Relaxed surfaces of AgSb2As (P4mm)

Miller indices refer to the conventional cell with roughly a = 4.1 Å, c = 5.8 Å. A slab's termination, or an adsorbate's site, needn't be the most stable one. Unless it was free, the lattice is the bulk crystal's, which may come from another functional.

A (001) slab with OH added as an adsorbate (Ag4As4HOSb8), relaxed in RPBE with the first 8 atoms held:
18
Lattice="4.1491 4.1491 0 -4.1491 4.1491 0 0 0 23.3466" pbc="T T F"
As -2.075 2.075 6.095
As 2.075 2.075 6.095
Sb 0 0 6.168
Sb 0 4.149 6.168
Sb -2.075 2.075 8.791
Sb 2.075 2.075 8.791
Ag 0 0 8.944
Ag 0 4.149 8.944
Sb -4.093 4.104 11.845
Sb 0.072 4.138 11.803
As 1.852 1.934 12.152
As 2.082 5.805 12.382
Ag -0.866 3.466 14.607
Sb 1.899 1.977 14.821
Ag 0.225 7.857 14.912
Sb 1.487 5.257 15.152
O 2.689 4.741 16.819
H -1.145 1.405 17.256
